Relaxed structures: Na2TlPO4

In Na2TlPO4, a fraction x of the Na atoms was replaced by K. Every composition used one cell of 8 atoms with 2 of these sites, and the atoms and the lattice relaxed.

Na2TlPO4 (I-42m), relaxed in PBEsol (Quantum ESPRESSO):
{"group": "I-42m", "cell": {"a": 5.633, "c": 7.301}, "sites": [["Na", "4d", 0, 0.5, 0.25], ["O", "8i", 0.1603, 0.1603, 0.377], ["P", "2b", 0, 0, 0.5], ["Tl", "2a", 0, 0, 0]]}

Na2TlPO4 (I-42m), relaxed in MS0 (VASP):
{"group": "I-42m", "cell": {"a": 5.595, "c": 7.434}, "sites": [["Na", "4d", 0, 0.5, 0.25], ["O", "8i", 0.16, 0.16, 0.3793], ["P", "2b", 0, 0, 0.5], ["Tl", "2a", 0, 0, 0]]}

KNaTlPO4 (I-4), unstable to distortion according to a learned potential, relaxed in PBEsol (Quantum ESPRESSO):
{"group": "I-4", "cell": {"a": 5.94, "c": 7.166}, "sites": [["K", "2c", 0, 0.5, 0.25], ["Na", "2d", 0, 0.5, 0.75], ["O", "8g", 0.1259, 0.8248, 0.6243], ["P", "2b", 0, 0, 0.5], ["Tl", "2a", 0, 0, 0]]}

KNaTlPO4 (I-4), unstable to distortion according to a learned potential, relaxed in r2SCAN (VASP):
{"group": "I-4", "cell": {"a": 5.917, "c": 7.249}, "sites": [["K", "2c", 0, 0.5, 0.25], ["Na", "2d", 0, 0.5, 0.75], ["O", "8g", 0.1207, 0.822, 0.6219], ["P", "2b", 0, 0, 0.5], ["Tl", "2a", 0, 0, 0]]}

KNaTlPO4 (I-4), unstable to distortion according to a learned potential, relaxed in MS0 (VASP):
{"group": "I-4", "cell": {"a": 5.919, "c": 7.311}, "sites": [["K", "2c", 0, 0.5, 0.25], ["Na", "2d", 0, 0.5, 0.75], ["O", "8g", 0.1198, 0.8213, 0.6211], ["P", "2b", 0, 0, 0.5], ["Tl", "2a", 0, 0, 0]]}

K2TlPO4 (I-42m), unstable to distortion according to a learned potential, relaxed in PBEsol (Quantum ESPRESSO):
{"group": "I-42m", "cell": {"a": 6.345, "c": 6.949}, "sites": [["K", "4d", 0, 0.5, 0.25], ["O", "8i", 0.1424, 0.1424, 0.3706], ["P", "2b", 0, 0, 0.5], ["Tl", "2a", 0, 0, 0]]}

K2TlPO4 (I-42m), unstable to distortion according to a learned potential, relaxed in r2SCAN (VASP):
{"group": "I-42m", "cell": {"a": 6.369, "c": 6.999}, "sites": [["K", "4d", 0, 0.5, 0.25], ["O", "8i", 0.1409, 0.1409, 0.3727], ["P", "2b", 0, 0, 0.5], ["Tl", "2a", 0, 0, 0]]}

K2TlPO4 (I-42m), unstable to distortion according to a learned potential, relaxed in MS0 (VASP):
{"group": "I-42m", "cell": {"a": 6.412, "c": 7.023}, "sites": [["K", "4d", 0, 0.5, 0.25], ["O", "8i", 0.14, 0.14, 0.3726], ["P", "2b", 0, 0, 0.5], ["Tl", "2a", 0, 0, 0]]}
